Relaxed crystal structures

SrFeRhAs2 (I-4m2), relaxed in r2SCAN:
{"group": "I-4m2", "cell": {"a": 4.098, "c": 11.827}, "sites": [["Sr", "2a", 0, 0, 0], ["Fe", "2c", 0, 0.5, 0.25], ["Rh", "2d", 0, 0.5, 0.75], ["As", "4e", 0, 0, 0.3602]]}

Fe2PtGe (I-4m2), relaxed in r2SCAN:
{"group": "I-4m2", "cell": {"a": 3.84, "c": 7.343}, "sites": [["Ge", "2a", 0, 0, 0], ["Fe", "2b", 0, 0, 0.5], ["Fe", "2c", 0, 0.5, 0.25], ["Pt", "2d", 0, 0.5, 0.75]]}

FeRhPtGa (I-4m2), relaxed in r2SCAN:
{"group": "I-4m2", "cell": {"a": 3.998, "c": 6.937}, "sites": [["Ga", "2a", 0, 0, 0], ["Fe", "2b", 0, 0, 0.5], ["Rh", "2c", 0, 0.5, 0.25], ["Pt", "2d", 0, 0.5, 0.75]]}

Fe7PtN (I-4m2), relaxed in r2SCAN:
{"group": "I-4m2", "cell": {"a": 5.873, "c": 6.209}, "sites": [["N", "2a", 0, 0, 0], ["Fe", "4e", 0, 0, 0.3012], ["Fe", "8g", 0.2406, 0.2406, 0], ["Fe", "2c", 0, 0.5, 0.25], ["Pt", "2d", 0, 0.5, 0.75]]}

Fe7RhN (I-4m2), relaxed in r2SCAN:
{"group": "I-4m2", "cell": {"a": 5.816, "c": 6.209}, "sites": [["N", "2a", 0, 0, 0], ["Fe", "4e", 0, 0, 0.2995], ["Fe", "8g", 0.241, 0.241, 0], ["Fe", "2c", 0, 0.5, 0.25], ["Rh", "2d", 0, 0.5, 0.75]]}

Fe5Rh2Ga (I-4m2), relaxed in r2SCAN:
{"group": "I-4m2", "cell": {"a": 4.19, "c": 11.565}, "sites": [["Ga", "2a", 0, 0, 0], ["Fe", "2b", 0, 0, 0.5], ["Fe", "4e", 0, 0, 0.2487], ["Rh", "4f", 0, 0.5, 0.124], ["Fe", "4f", 0, 0.5, 0.6324]]}

FeRhPdSn (I-4m2), relaxed in r2SCAN:
{"group": "I-4m2", "cell": {"a": 4.046, "c": 7.423}, "sites": [["Sn", "2a", 0, 0, 0], ["Fe", "2b", 0, 0, 0.5], ["Rh", "2c", 0, 0.5, 0.25], ["Pd", "2d", 0, 0.5, 0.75]]}

Fe7PdN (I-4m2), relaxed in r2SCAN:
{"group": "I-4m2", "cell": {"a": 5.812, "c": 6.268}, "sites": [["N", "2a", 0, 0, 0], ["Fe", "4e", 0, 0, 0.3002], ["Fe", "8g", 0.2409, 0.2409, 0], ["Fe", "2c", 0, 0.5, 0.25], ["Pd", "2d", 0, 0.5, 0.75]]}

Fe7RhH (I-4m2), relaxed in r2SCAN:
{"group": "I-4m2", "cell": {"a": 5.758, "c": 6.009}, "sites": [["H", "2a", 0, 0, 0], ["Fe", "4e", 0, 0, 0.2734], ["Fe", "8g", 0.247, 0.247, 0], ["Fe", "2c", 0, 0.5, 0.25], ["Rh", "2d", 0, 0.5, 0.75]]}

Fe7RhH (Cm), relaxed in r2SCAN:
{"group": "Im", "cell": {"a": 5.841, "b": 5.842, "c": 5.836, "beta": 89.69}, "sites": [["H", "2a", 0.12, 0, 0], ["Fe", "2a", 0.9991, 0, 0.2607], ["Fe", "2a", 0.9978, 0, 0.7439], ["Fe", "4b", 0.2557, 0.2576, 0.0027], ["Fe", "4b", 0.7507, 0.2507, 0.0032], ["Fe", "2a", 0.5034, 0, 0.7525], ["Rh", "2a", 0.502, 0, 0.2534]]}

Fe7RhH (Pmm2), relaxed in r2SCAN:
{"group": "Pmm2", "cell": {"a": 2.919, "b": 2.916, "c": 11.712}, "sites": [["Rh", "1a", 0, 0, 0], ["Fe", "1d", 0.5, 0.5, 0.1305], ["Fe", "1a", 0, 0, 0.2521], ["Fe", "1d", 0.5, 0.5, 0.3719], ["Fe", "1a", 0, 0, 0.5074], ["Fe", "1d", 0.5, 0.5, 0.628], ["Fe", "1a", 0, 0, 0.7477], ["Fe", "1d", 0.5, 0.5, 0.869], ["H", "1c", 0.5, 0, 0.4399]]}

Fe7RhN (P4/mmm), relaxed in r2SCAN:
{"group": "P4/mmm", "cell": {"a": 2.912, "c": 12.408}, "sites": [["Rh", "1a", 0, 0, 0], ["Fe", "2h", 0.5, 0.5, 0.124], ["Fe", "2g", 0, 0, 0.2393], ["Fe", "2h", 0.5, 0.5, 0.3482], ["Fe", "1b", 0, 0, 0.5], ["N", "1d", 0.5, 0.5, 0.5]]}

Fe7RhN (P42/mmc), relaxed in r2SCAN:
{"group": "P4_2/mmc", "cell": {"a": 5.823, "c": 6.175}, "sites": [["N", "2c", 0, 0.5, 0], ["Fe", "4i", 0, 0.5, 0.3005], ["Fe", "8q", 0.2456, 0.2643, 0], ["Fe", "2f", 0.5, 0.5, 0.25], ["Rh", "2e", 0, 0, 0.25]]}
